Relaxed structures: Al0.75Ga0.25As0.4375P0.5625/AlP on AlP(001)

Each layer is strained to the substrate's lattice, and an alloy is one quasirandom cell.

Bulk Al0.75Ga0.25As0.4375P0.5625, strained in its (001) plane (12 Al, 7 As, 4 Ga and 9 P atoms), relaxed in r2SCAN+rVV10:
32
Lattice="7.7259 0 0 0 7.7259 0 0 0 11.2439" pbc="T T T"
Al 3.866 0.001 0.621
Al 3.912 3.859 0.668
Al 7.723 7.723 0.705
Al 7.675 3.863 0.752
As 1.955 0.012 2.122
As 5.771 0.013 2.123
As 1.954 3.848 2.117
P 5.769 3.852 2.123
Ga 5.748 5.748 3.512
Al 1.938 1.935 3.603
Al 5.786 1.981 3.556
Ga 1.978 5.789 3.557
P 3.879 1.946 4.946
P 7.709 1.949 4.946
P 3.878 5.78 4.939
As 7.711 5.788 4.942
Al 7.677 0.046 6.34
Al 3.866 3.864 6.322
Al 3.91 7.724 6.279
Ga 7.721 3.831 6.377
As 1.952 0.003 7.717
P 5.771 0.004 7.721
P 1.953 3.857 7.713
P 5.772 3.856 7.717
Al 5.746 1.933 9.088
Al 1.98 1.978 9.13
Al 1.976 5.745 9.119
Ga 5.758 5.789 9.08
P 3.877 1.946 10.52
As 7.711 1.946 10.517
P 3.878 5.777 10.515
As 7.718 5.777 10.517

A superlattice of the two layers (42 Al, 11 As, 6 Ga and 37 P atoms), relaxed in r2SCAN:
96
Lattice="7.7259 0 0 0 7.7259 0 0 0 33.2553" pbc="T T T"
Al 3.865 0.006 0.673
Al 3.9 3.854 0.705
Al 7.687 3.864 0.719
Al 7.725 7.722 0.685
As 1.936 0.015 2.137
As 5.791 0.014 2.135
As 1.936 3.845 2.131
P 5.788 3.85 2.116
Ga 5.758 5.743 3.515
Al 1.928 1.935 3.616
Al 5.797 1.984 3.561
Ga 1.97 5.789 3.566
P 3.881 1.947 4.943
P 3.881 5.779 4.936
P 7.708 1.95 4.963
As 7.71 5.787 4.958
Al 3.866 3.864 6.322
Al 3.91 7.724 6.279
Al 7.677 0.046 6.351
Ga 7.721 3.83 6.392
As 1.955 0.003 7.721
P 5.768 0.006 7.724
P 1.957 3.857 7.719
P 5.769 3.856 7.721
Al 5.746 1.933 9.091
Al 1.98 1.979 9.134
Al 1.976 5.745 9.124
Ga 5.757 5.789 9.081
P 3.878 1.949 10.521
As 7.71 1.948 10.521
P 3.879 5.776 10.517
As 7.716 5.776 10.521
Al 3.866 0.002 11.859
Al 3.915 3.86 11.914
Al 7.722 7.723 11.95
Al 7.67 3.864 12.004
As 1.96 0.013 13.358
As 5.766 0.014 13.363
As 1.956 3.849 13.358
P 5.765 3.853 13.382
Al 1.943 1.934 14.839
Al 5.78 1.97 14.807
Ga 1.986 5.792 14.795
Ga 5.74 5.76 14.766
P 3.87 1.938 16.2
P 7.717 1.938 16.177
P 3.871 5.788 16.198
As 7.718 5.79 16.178
Al 3.872 0.002 17.556
Al 7.717 0.042 17.58
Al 0 3.822 17.593
Al 3.863 3.862 17.568
P 1.938 0.006 18.926
P 5.788 0.007 18.942
P 1.938 3.857 18.942
P 5.788 3.857 18.944
Al 1.939 1.928 20.307
Al 5.786 1.932 20.313
Al 1.93 5.798 20.295
Al 5.795 5.795 20.3
P 0.001 1.93 21.666
P 3.861 1.93 21.68
P 0.001 5.796 21.664
P 3.861 5.796 21.663
Al 0 0 23.032
Al 0.001 3.864 23.03
Al 3.862 3.867 23.034
Al 3.863 7.722 23.036
P 1.93 3.864 24.398
P 5.795 3.864 24.397
P 1.93 7.725 24.398
P 5.795 7.725 24.398
Al 1.931 1.931 25.761
Al 5.794 1.931 25.762
Al 1.931 5.795 25.762
Al 5.795 5.795 25.763
P 0.001 1.93 27.126
P 3.862 1.93 27.127
P 0.001 5.796 27.126
P 3.862 5.796 27.127
Al 3.859 0 28.495
Al 0 3.864 28.487
Al 3.863 3.863 28.489
Al 0.004 7.725 28.493
P 5.796 3.864 29.85
P 1.93 3.864 29.852
P 1.93 7.724 29.868
P 5.796 7.724 29.852
Al 1.926 1.94 31.224
Al 5.8 1.931 31.211
Al 1.93 5.785 31.229
Al 5.796 5.793 31.216
P 3.87 1.939 32.573
P 7.72 1.939 32.59
P 3.869 5.785 32.589
P 7.72 5.784 32.589
